Fr2KLaI6 (Fm-3m)

This crystal was derived from Fr2KYBr6 (Fm-3m; itself a constructed crystal) by replacing Br by I, then replacing Y by La.

Structure relaxed by r2SCAN in our DFT code. Also run on that structure: the hybrid HSE06 (our DFT code). Relaxed separately: PBEsol (our DFT code) and the machine-learned potential PET-MAD-S 1.6.

Computing times, on virtual CPUs of a shared AMD EPYC server
Method | k-points | One run
r2SCAN (our DFT code) | 4×4×4 | 88 s on 1 CPU
PBEsol (our DFT code) | 4×4×4 | 45 s on 1 CPU
SCAN (VASP) | 4×4×4 | not given
SCAN+rVV10 (VASP) | 4×4×4 | not given
HSE06 (our DFT code) | 2×2×2 | 57 s on 2 CPUs
HISS (our DFT code) | 2×2×2 | 61 s on 2 CPUs
HSE06+BSE (VASP) | 3×3×3 | not given
PET-MAD-S 1.6 | n/a | 1.1 s on 1 CPU
One run is the wall time to compute the 10-atom cell from scratch, at fixed geometry with those k-points, plus any analysis of its bands, orbitals and charges, which differs between methods. The time of a method with +BSE in its name includes its semilocal bands and screening, but not the run whose gap it borrows.

Spin-orbit coupling is left out of the properties listed below, though the crystal holds I. The formation energy's elemental references include the I2 molecule.

The crystal is cubic (Fm-3m). Its primitive cell in extended XYZ format, in Å:
10
Lattice="0 6.4851 6.4851 6.4851 0 6.4851 6.4851 6.4851 0" pbc="T T T"
K 0 0 0
I 3.339 6.485 6.485
I 9.631 6.485 6.485
I 6.485 3.339 6.485
I 6.485 9.631 6.485
I 6.485 6.485 3.339
I 6.485 6.485 9.631
La 6.485 6.485 6.485
Fr 3.243 3.243 3.243
Fr 9.728 9.728 9.728

K has 6 I at 3.34 Å; La has 6 I at 3.15 Å.

Property | r2SCAN | HSE06 | PBEsol | PET-MAD-S 1.6
Band gap (eV) | 3.71 | 4.42 | 3.36 | n/a
Formation energy (eV/atom) | −1.888 | n/a | −1.660 | −1.891
Volume per atom (Å³) | 54.55 | n/a | 52.12 | 55.45
Mean electronic permittivity | 3.03 | n/a | 3.34 | n/a
Highest TO phonon at Γ (cm⁻¹) | 147 | n/a | 150 | 137

In r2SCAN the gap is direct; the valence edge is mainly I p; the conduction edge is mainly La f.

At 0 K, r2SCAN finds a vibration that is very soft or unstable.